Hexagonal ScPbPCl2 from first principles

ScPbPCl2 was modelled from YPbPI2 (P-6m2; itself a randomly generated crystal) by replacing Y by Sc, then replacing I by Cl.

The geometry is from r2SCAN+rVV10 (our DFT code, 500 eV cutoff) under symmetry constraints. Single-point runs followed with the hybrid HSEsol (VASP). Values from rVV10 (our DFT code) follow a separate relaxation.

Computing times, on virtual CPUs of a shared Intel Xeon (Granite Rapids) server
Method | k-points | One run
r2SCAN+rVV10 (our DFT code) | 8×8×3 | 55 s on 1 CPU
r2SCAN+rVV10 (VASP) | 8×8×3 | not given
rVV10 (our DFT code) | 8×8×3 | 27 s on 1 CPU
GLLB-SC (GPAW) | 8×8×3 | not given
HSEsol (VASP) | 4×4×2 | not given
One run is the wall time to compute the 5-atom cell from scratch, at fixed geometry with those k-points, plus any analysis of its bands, orbitals and charges, which differs between methods.

A machine-learned potential finds that this structure, once disturbed, distorts and gains at least 203 meV per atom. Spin-orbit coupling is left out of the properties listed below, though the crystal holds Pb. The formation energy's elemental references include orthorhombic P.

The crystal is hexagonal (P-6m2). Its primitive cell in JSON:
{"lattice_angstrom": [[4.2264, 0.0, 0.0], [-2.1132, 3.6602, 0.0], [0.0, 0.0, 11.2729]], "species": ["P", "Sc", "Cl", "Cl", "Pb"], "fractional": [[0.6667, 0.3333, 0.0], [0.0, 0.0, 0.0], [0.6667, 0.3333, 0.6483], [0.6667, 0.3333, 0.3517], [0.3333, 0.6667, 0.5]]}

Property | r2SCAN+rVV10 | HSEsol | rVV10
Band gap (eV) | 1.13 | 1.62 | 0.75
Formation energy (eV/atom) | −0.917 | n/a | −0.853
Volume per atom (Å³) | 34.88 | n/a | 34.22
Harmonic-mean electron mass (m_e) | 1.686 | n/a | 0.413
Harmonic-mean hole mass (m_e) | 1.29 | n/a | 1.31
Highest TO phonon at Γ (cm⁻¹) | n/a | n/a | 393

In r2SCAN+rVV10 the gap is direct; the valence edge is mainly P p and Sc d; the conduction edge is mainly Pb p and Cl p. GLLB-SC in the program GPAW disagrees on the band gap, giving 2.64 eV.

At 0 K, rVV10 finds it unstable, with imaginary vibration at the zone centre (down to 89i cm⁻¹).